Relaxed structures from a DFT study of interstitial F at the 30° Shockley partial in Ge (Fd-3m)

They can include metastable forms and reference structures, such as a clean host or a free molecule. Learned potentials proposed many of the starting structures, and made any amorphous part.

The defect in the dipole's cell (FGe576, net moment 0.7 μB), relaxed in r2SCAN:
577
Lattice="21.4749 -19.7064 0.976 20.3655 19.7064 -0.8394 0 0 16.0607" pbc="T T T"
Ge 12.521 9.417 -0.33
Ge 28.772 10.256 -0.284
Ge 17.227 6.142 -0.159
Ge 26.492 6.969 -0.199
Ge 26.473 9.417 -0.202
Ge 14.861 10.228 -0.203
Ge 14.897 12.697 -0.17
Ge 21.939 2.863 -0.061
Ge 17.279 3.685 -0.094
Ge 24.187 6.144 -0.143
Ge 19.547 6.959 -0.134
Ge 19.53 9.417 -0.143
Ge 21.848 10.236 -0.143
Ge 21.858 12.694 -0.109
Ge 17.233 13.517 -0.11
Ge 24.172 13.516 -0.141
Ge 24.21 15.972 -0.07
Ge 17.296 15.978 -0.026
Ge 19.633 16.811 -0.012
Ge 15.198 0.404 0.073
Ge 12.934 -0.431 0.157
Ge 12.969 -2.9 0.288
Ge 26.876 -2.847 0.265
Ge 29.318 -6.954 0.432
Ge 10.748 -6.3 0.459
Ge 10.741 -3.895 0.46
Ge 8.411 -7.02 0.583
Ge 31.69 -6.197 0.571
Ge 6.145 -2.894 0.704
Ge 6.203 -0.409 0.879
Ge 31.93 -3.776 0.968
Ge 34.21 -2.845 1.009
Ge 3.947 0.429 0.978
Ge 41.296 -0.423 1.115
Ge 39.011 0.419 1.179
Ge 4.231 2.887 1.199
Ge 6.6 3.685 1.278
Ge 34.285 -0.375 1.376
Ge 6.647 6.152 1.367
Ge 34.565 3.771 1.496
Ge 34.584 6.21 1.537
Ge 8.997 6.934 1.582
Ge 32.262 3 1.705
Ge 29.958 7.013 1.663
Ge 29.944 9.452 1.69
Ge 11.361 10.23 1.666
Ge 9.599 -0.652 1.795
Ge 11.435 2.808 1.754
Ge 13.754 3.667 1.836
Ge 27.709 3.701 1.837
Ge 13.714 6.132 1.752
Ge 27.667 6.157 1.79
Ge 16.042 6.954 1.833
Ge 16.036 9.418 1.819
Ge 25.314 10.232 1.816
Ge 25.316 12.68 1.845
Ge 18.457 2.862 1.936
Ge 25.415 2.872 1.912
Ge 20.768 3.682 1.937
Ge 20.713 6.138 1.882
Ge 23.025 6.958 1.867
Ge 23.004 9.412 1.859
Ge 18.363 10.236 1.863
Ge 18.385 12.697 1.9
Ge 20.709 13.519 1.91
Ge 23.245 -0.416 2.046
Ge 30.113 -0.393 1.981
Ge 25.543 0.416 2.001
Ge 20.761 15.978 1.99
Ge 23.081 16.81 1.962
Ge 16.284 -0.421 2.133
Ge 11.748 0.382 2.138
Ge 18.583 0.408 2.086
Ge 18.763 -16.814 2.193
Ge 21.086 -15.986 2.17
Ge 21.136 -13.527 2.246
Ge 21.061 -3.691 2.2
Ge 16.418 -2.876 2.222
Ge 23.371 -2.87 2.202
Ge 16.526 -12.686 2.305
Ge 23.463 -12.71 2.262
Ge 16.524 -10.236 2.33
Ge 23.477 -10.249 2.292
Ge 18.835 -9.419 2.29
Ge 25.807 -9.437 2.342
Ge 18.81 -6.965 2.276
Ge 25.792 -6.974 2.319
Ge 14.172 -6.165 2.346
Ge 21.123 -6.147 2.263
Ge 14.126 -3.711 2.292
Ge 28.075 -3.695 2.313
Ge 28.123 -6.157 2.413
Ge 9.582 -3.009 2.434
Ge 32.253 0.644 2.357
Ge 30.495 -10.286 2.515
Ge 11.896 -9.458 2.454
Ge 11.881 -7.02 2.479
Ge 30.376 -2.803 2.527
Ge 32.877 -6.998 2.63
Ge 7.257 -6.215 2.611
Ge 7.279 -3.777 2.657
Ge 35.223 -6.185 2.816
Ge 7.576 0.375 2.802
Ge 35.35 -3.724 2.977
Ge 37.683 -2.896 2.999
Ge 2.832 -0.425 2.98
Ge 0.548 0.418 3.043
Ge 37.909 -0.432 3.189
Ge 35.655 0.41 3.291
Ge 7.799 2.824 3.267
Ge 35.704 2.894 3.451
Ge 10.176 6.075 3.627
Ge 33.429 7.014 3.564
Ge 10.171 3.579 3.689
Ge 31.099 3.885 3.678
Ge 31.093 6.293 3.682
Ge 12.515 6.922 3.738
Ge 12.528 9.402 3.703
Ge 28.789 10.24 3.729
Ge 28.869 2.892 3.839
Ge 26.504 6.971 3.807
Ge 26.479 9.422 3.809
Ge 14.862 10.226 3.821
Ge 14.949 2.852 3.887
Ge 17.27 3.677 3.924
Ge 24.249 3.688 3.918
Ge 17.219 6.137 3.858
Ge 24.199 6.143 3.868
Ge 19.54 6.956 3.882
Ge 19.528 9.415 3.871
Ge 21.847 10.237 3.871
Ge 14.894 12.695 3.863
Ge 21.865 12.696 3.904
Ge 17.231 13.513 3.918
Ge 24.181 13.519 3.871
Ge 24.229 15.977 3.94
Ge 28.902 0.419 3.958
Ge 21.948 2.864 3.951
Ge 17.313 15.973 4.028
Ge 19.636 16.809 4.026
Ge 19.79 -0.414 4.081
Ge 26.637 -0.413 4.055
Ge 15.071 0.4 4.121
Ge 22.087 0.41 4.052
Ge 22.218 -16.817 4.17
Ge 17.639 -15.976 4.227
Ge 24.557 -15.989 4.192
Ge 17.589 -3.696 4.228
Ge 24.549 -3.697 4.232
Ge 19.89 -2.869 4.196
Ge 12.764 -0.457 4.235
Ge 17.672 -13.52 4.293
Ge 24.617 -13.528 4.273
Ge 19.987 -12.701 4.264
Ge 26.957 -12.719 4.34
Ge 19.991 -10.243 4.293
Ge 15.367 -9.421 4.348
Ge 22.311 -9.428 4.296
Ge 15.344 -6.972 4.34
Ge 22.288 -6.97 4.28
Ge 24.609 -6.155 4.309
Ge 17.649 -6.149 4.285
Ge 12.97 -2.903 4.309
Ge 26.861 -2.86 4.272
Ge 13.068 -10.262 4.429
Ge 26.984 -10.249 4.364
Ge 29.337 -6.958 4.445
Ge 29.325 -9.441 4.493
Ge 10.7 -6.171 4.484
Ge 10.682 -3.709 4.492
Ge 31.715 -3.618 4.54
Ge 8.408 -7.02 4.599
Ge 31.678 -6.112 4.568
Ge 6.188 -2.923 4.71
Ge 6.399 -0.458 4.825
Ge 34.106 -2.856 4.924
Ge 4.098 0.408 4.944
Ge 32.316 0.636 4.92
Ge 41.236 -0.425 5.181
Ge 4.252 2.877 5.203
Ge 34.458 -0.417 5.266
Ge 38.953 0.42 5.258
Ge 6.613 3.676 5.273
Ge 6.656 6.146 5.372
Ge 34.586 3.781 5.477
Ge 34.592 6.217 5.546
Ge 32.292 2.992 5.586
Ge 9.002 6.933 5.593
Ge 29.952 7.022 5.727
Ge 29.943 9.458 5.732
Ge 11.349 10.259 5.672
Ge 11.403 2.79 5.787
Ge 27.699 3.711 5.842
Ge 13.705 6.114 5.778
Ge 27.659 6.164 5.811
Ge 16.036 9.408 5.837
Ge 25.312 10.231 5.827
Ge 30.259 -0.366 5.889
Ge 18.461 2.863 5.948
Ge 25.409 2.873 5.933
Ge 13.737 3.645 5.859
Ge 20.77 3.684 5.947
Ge 20.714 6.139 5.893
Ge 16.036 6.944 5.853
Ge 23.026 6.958 5.875
Ge 23.003 9.412 5.871
Ge 18.365 10.228 5.88
Ge 18.391 12.688 5.917
Ge 25.31 12.678 5.865
Ge 20.715 13.516 5.925
Ge 20.781 15.974 6.008
Ge 23.1 16.809 5.975
Ge 16.32 -0.422 6.096
Ge 23.219 -0.416 6.092
Ge 18.608 0.409 6.066
Ge 25.508 0.417 6.059
Ge 18.757 -16.814 6.22
Ge 21.081 -15.983 6.195
Ge 21.055 -3.692 6.216
Ge 16.421 -2.877 6.227
Ge 23.363 -2.87 6.215
Ge 21.133 -13.524 6.265
Ge 16.532 -12.681 6.314
Ge 23.459 -12.703 6.281
Ge 16.526 -10.233 6.345
Ge 23.479 -10.242 6.307
Ge 18.836 -9.418 6.306
Ge 18.808 -6.965 6.296
Ge 25.802 -6.963 6.331
Ge 21.119 -6.147 6.281
Ge 14.132 -3.714 6.312
Ge 28.099 -3.665 6.309
Ge 11.574 0.357 6.261
Ge 11.897 -9.461 6.44
Ge 25.81 -9.428 6.358
Ge 11.886 -7.025 6.441
Ge 14.178 -6.167 6.354
Ge 28.134 -6.135 6.413
Ge 30.427 -2.793 6.416
Ge 30.496 -10.288 6.528
Ge 32.849 -6.962 6.616
Ge 7.249 -6.221 6.631
Ge 9.549 -2.998 6.584
Ge 7.255 -3.785 6.705
Ge 35.192 -6.163 6.83
Ge 35.245 -3.693 6.948
Ge 2.902 -0.423 6.94
Ge 7.389 0.412 6.928
Ge 37.603 -2.886 7.001
Ge 0.617 0.419 7.016
Ge 37.75 -0.415 7.247
Ge 9.527 -0.646 7.259
Ge 7.762 2.845 7.301
Ge 35.45 0.454 7.364
Ge 35.657 2.92 7.473
Ge 10.167 6.079 7.646
Ge 33.433 7.018 7.577
Ge 10.151 3.587 7.713
Ge 31.153 3.712 7.671
Ge 31.139 6.173 7.685
Ge 12.521 9.413 7.705
Ge 28.771 10.258 7.744
Ge 28.863 2.909 7.844
Ge 12.506 6.931 7.752
Ge 26.487 6.979 7.818
Ge 26.47 9.424 7.822
Ge 14.858 10.231 7.83
Ge 29.06 0.463 7.903
Ge 14.965 2.851 7.901
Ge 17.279 3.684 7.938
Ge 24.236 3.692 7.931
Ge 17.227 6.141 7.874
Ge 24.185 6.146 7.884
Ge 19.548 6.957 7.898
Ge 19.531 9.415 7.89
Ge 21.85 10.235 7.888
Ge 14.889 12.702 7.859
Ge 21.86 12.692 7.924
Ge 17.227 13.517 7.922
Ge 24.173 13.515 7.891
Ge 26.757 -0.404 8.034
Ge 21.936 2.864 7.966
Ge 17.291 15.978 8.012
Ge 24.214 15.971 7.965
Ge 19.629 16.81 8.026
Ge 19.737 -0.416 8.107
Ge 15.198 0.403 8.104
Ge 22.032 0.409 8.074
Ge 22.235 -16.816 8.179
Ge 17.616 -15.98 8.247
Ge 24.572 -15.99 8.197
Ge 17.577 -3.693 8.244
Ge 24.552 -3.689 8.237
Ge 19.876 -2.87 8.209
Ge 12.933 -0.43 8.188
Ge 17.661 -13.521 8.31
Ge 24.624 -13.529 8.28
Ge 19.979 -12.703 8.281
Ge 26.964 -12.725 8.349
Ge 19.992 -10.244 8.309
Ge 22.312 -9.426 8.311
Ge 22.293 -6.967 8.293
Ge 17.637 -6.148 8.302
Ge 24.615 -6.148 8.318
Ge 12.97 -2.9 8.318
Ge 26.87 -2.857 8.264
Ge 26.986 -10.254 8.375
Ge 13.051 -10.242 8.445
Ge 15.361 -9.426 8.364
Ge 15.332 -6.976 8.359
Ge 29.323 -9.437 8.503
Ge 29.329 -6.952 8.45
Ge 10.748 -6.3 8.489
Ge 10.741 -3.894 8.49
Ge 31.682 -3.596 8.47
Ge 8.412 -7.019 8.612
Ge 31.663 -6.092 8.57
Ge 6.147 -2.895 8.737
Ge 34.045 -2.833 8.944
Ge 6.203 -0.41 8.911
Ge 3.948 0.428 9.011
Ge 41.296 -0.424 9.149
Ge 39.011 0.419 9.212
Ge 4.231 2.886 9.23
Ge 6.599 3.685 9.309
Ge 34.272 -0.381 9.381
Ge 6.646 6.152 9.397
Ge 34.564 3.776 9.521
Ge 34.585 6.214 9.566
Ge 8.995 6.936 9.612
Ge 32.256 3.016 9.727
Ge 29.956 7.021 9.69
Ge 29.944 9.457 9.719
Ge 11.348 10.261 9.68
Ge 9.6 -0.653 9.826
Ge 11.435 2.808 9.787
Ge 27.688 3.741 9.842
Ge 13.714 6.132 9.785
Ge 27.657 6.185 9.811
Ge 16.035 9.419 9.849
Ge 25.316 10.23 9.846
Ge 25.407 2.878 9.936
Ge 13.754 3.667 9.869
Ge 20.714 6.137 9.913
Ge 16.042 6.956 9.865
Ge 23.026 6.958 9.897
Ge 23.005 9.411 9.89
Ge 18.363 10.236 9.894
Ge 18.383 12.697 9.929
Ge 25.318 12.679 9.877
Ge 20.707 13.519 9.942
Ge 30.086 -0.366 9.994
Ge 25.528 0.421 10.012
Ge 18.458 2.862 9.968
Ge 20.768 3.682 9.967
Ge 20.759 15.977 10.023
Ge 23.08 16.808 9.996
Ge 23.233 -0.413 10.069
Ge 18.583 0.408 10.117
Ge 18.764 -16.815 10.224
Ge 21.086 -15.986 10.202
Ge 21.049 -3.691 10.224
Ge 23.353 -2.868 10.213
Ge 16.284 -0.42 10.164
Ge 11.749 0.382 10.17
Ge 21.137 -13.527 10.276
Ge 16.526 -12.683 10.335
Ge 23.463 -12.71 10.292
Ge 23.477 -10.248 10.321
Ge 18.836 -9.419 10.319
Ge 18.81 -6.965 10.306
Ge 25.791 -6.971 10.343
Ge 21.122 -6.147 10.292
Ge 14.127 -3.71 10.323
Ge 28.063 -3.681 10.31
Ge 16.419 -2.876 10.253
Ge 16.524 -10.235 10.36
Ge 25.806 -9.435 10.369
Ge 14.173 -6.163 10.376
Ge 28.118 -6.147 10.421
Ge 30.375 -2.802 10.352
Ge 32.241 0.658 10.351
Ge 30.494 -10.285 10.539
Ge 11.897 -9.456 10.484
Ge 11.882 -7.018 10.509
Ge 9.585 -3.009 10.465
Ge 32.85 -6.96 10.609
Ge 7.258 -6.216 10.642
Ge 7.282 -3.778 10.689
Ge 35.196 -6.166 10.831
Ge 7.577 0.375 10.833
Ge 35.244 -3.699 10.934
Ge 37.612 -2.893 11.003
Ge 2.832 -0.426 11.012
Ge 0.548 0.417 11.075
Ge 37.892 -0.434 11.213
Ge 35.634 0.406 11.311
Ge 7.8 2.824 11.296
Ge 35.696 2.891 11.477
Ge 33.431 7.019 11.593
Ge 10.17 3.581 11.721
Ge 31.097 3.902 11.701
Ge 10.176 6.077 11.655
Ge 31.092 6.306 11.71
Ge 12.521 9.418 11.716
Ge 28.843 2.964 11.841
Ge 12.511 6.934 11.764
Ge 26.503 6.974 11.842
Ge 26.479 9.423 11.843
Ge 14.857 10.237 11.845
Ge 28.79 10.239 11.761
Ge 28.842 0.517 11.909
Ge 14.95 2.852 11.919
Ge 24.248 3.69 11.948
Ge 17.22 6.137 11.889
Ge 24.198 6.145 11.9
Ge 19.541 6.956 11.913
Ge 19.529 9.415 11.902
Ge 21.848 10.236 11.902
Ge 14.884 12.709 11.873
Ge 21.865 12.695 11.934
Ge 17.222 13.519 11.942
Ge 24.182 13.516 11.902
Ge 21.947 2.865 11.983
Ge 17.271 3.677 11.955
Ge 17.274 15.979 12.033
Ge 24.231 15.975 11.97
Ge 19.611 16.81 12.047
Ge 19.789 -0.414 12.113
Ge 26.612 -0.396 12.07
Ge 22.085 0.41 12.082
Ge 22.218 -16.817 12.201
Ge 24.557 -15.989 12.223
Ge 24.514 -3.697 12.243
Ge 19.891 -2.868 12.228
Ge 26.814 -2.852 12.248
Ge 15.072 0.4 12.153
Ge 17.634 -15.978 12.255
Ge 17.67 -13.521 12.322
Ge 24.617 -13.528 12.302
Ge 19.985 -12.702 12.294
Ge 19.991 -10.244 12.324
Ge 22.31 -9.428 12.325
Ge 22.287 -6.97 12.31
Ge 24.608 -6.155 12.334
Ge 17.65 -6.148 12.316
Ge 17.59 -3.695 12.26
Ge 12.971 -2.903 12.341
Ge 12.765 -0.457 12.267
Ge 26.957 -12.719 12.369
Ge 26.981 -10.25 12.39
Ge 15.368 -9.419 12.378
Ge 15.345 -6.97 12.371
Ge 31.718 -3.623 12.367
Ge 13.069 -10.258 12.459
Ge 29.321 -9.441 12.516
Ge 29.325 -6.958 12.453
Ge 10.701 -6.171 12.515
Ge 10.684 -3.709 12.523
Ge 8.409 -7.02 12.631
Ge 31.66 -6.109 12.568
Ge 6.189 -2.924 12.74
Ge 34.076 -2.842 12.942
Ge 6.4 -0.458 12.855
Ge 32.307 0.657 12.905
Ge 4.099 0.408 12.973
Ge 41.229 -0.424 13.208
Ge 4.254 2.877 13.233
Ge 34.435 -0.412 13.293
Ge 38.943 0.417 13.281
Ge 6.614 3.677 13.303
Ge 6.656 6.147 13.401
Ge 34.583 3.781 13.504
Ge 32.286 3 13.608
Ge 34.591 6.218 13.576
Ge 9.002 6.935 13.622
Ge 11.347 10.265 13.693
Ge 30.176 -0.222 13.814
Ge 11.404 2.79 13.815
Ge 13.704 6.12 13.802
Ge 27.66 6.167 13.849
Ge 29.953 7.021 13.761
Ge 29.944 9.457 13.765
Ge 30.149 -2.646 13.897
Ge 13.736 3.649 13.888
Ge 27.699 3.714 13.881
Ge 20.716 6.139 13.924
Ge 16.035 6.947 13.88
Ge 23.027 6.957 13.908
Ge 16.034 9.413 13.86
Ge 23.004 9.411 13.903
Ge 18.363 10.231 13.908
Ge 25.313 10.228 13.863
Ge 18.388 12.692 13.94
Ge 25.31 12.676 13.897
Ge 18.463 2.863 13.979
Ge 25.408 2.877 13.965
Ge 20.772 3.683 13.98
Ge 20.713 13.517 13.952
Ge 20.771 15.976 14.026
Ge 23.093 16.81 13.999
Ge 16.322 -0.422 14.129
Ge 23.216 -0.416 14.125
Ge 18.611 0.409 14.099
Ge 25.502 0.422 14.088
Ge 18.751 -16.815 14.248
Ge 21.077 -15.984 14.224
Ge 23.367 -2.869 14.25
Ge 21.131 -13.525 14.295
Ge 16.531 -12.681 14.344
Ge 23.458 -12.705 14.31
Ge 23.477 -10.244 14.338
Ge 18.836 -9.418 14.337
Ge 18.808 -6.964 14.327
Ge 21.12 -6.147 14.312
Ge 14.133 -3.714 14.344
Ge 21.058 -3.691 14.25
Ge 27.975 -3.687 14.307
Ge 16.424 -2.877 14.26
Ge 11.575 0.357 14.293
Ge 16.526 -10.232 14.375
Ge 25.808 -9.432 14.387
Ge 25.796 -6.967 14.362
Ge 14.178 -6.167 14.385
Ge 28.134 -6.152 14.432
Ge 11.897 -9.461 14.472
Ge 11.887 -7.025 14.473
Ge 30.494 -10.284 14.553
Ge 32.859 -6.95 14.619
Ge 9.549 -2.998 14.614
Ge 7.25 -6.222 14.663
Ge 7.256 -3.786 14.736
Ge 35.201 -6.166 14.859
Ge 35.23 -3.698 14.966
Ge 37.592 -2.883 15.027
Ge 2.901 -0.422 14.967
Ge 0.615 0.419 15.042
Ge 7.39 0.413 14.957
Ge 9.528 -0.646 15.289
Ge 37.743 -0.413 15.275
Ge 7.763 2.846 15.33
Ge 35.439 0.448 15.395
F 31.31 -2.769 15.477
Ge 35.649 2.917 15.503
Ge 33.433 7.014 15.608
Ge 10.152 3.587 15.742
Ge 31.16 3.7 15.706
Ge 10.167 6.081 15.674
Ge 31.14 6.165 15.719
Ge 12.506 6.933 15.778
Ge 29.061 0.436 15.946
Ge 14.965 2.851 15.929
Ge 28.872 2.892 15.879
Ge 24.241 3.69 15.968
Ge 19.741 -0.417 16.141
Ge 26.75 -0.4 16.066
Ge 22.038 0.408 16.112
Ge 22.234 -16.816 16.208
Ge 24.572 -15.99 16.226
Ge 19.882 -2.87 16.246
Ge 17.611 -15.984 16.276
Ge 17.658 -13.524 16.34
Ge 24.624 -13.529 16.31
Ge 19.978 -12.704 16.312
Ge 19.991 -10.245 16.34
Ge 22.312 -9.427 16.343
Ge 22.294 -6.967 16.325
Ge 17.638 -6.149 16.333
Ge 17.582 -3.694 16.277
Ge 24.557 -3.691 16.278
Ge 26.966 -12.726 16.379
Ge 26.985 -10.254 16.407
Ge 15.361 -9.428 16.395
Ge 15.332 -6.978 16.39
Ge 24.618 -6.151 16.354
Ge 13.05 -10.245 16.476
Ge 29.325 -9.441 16.533
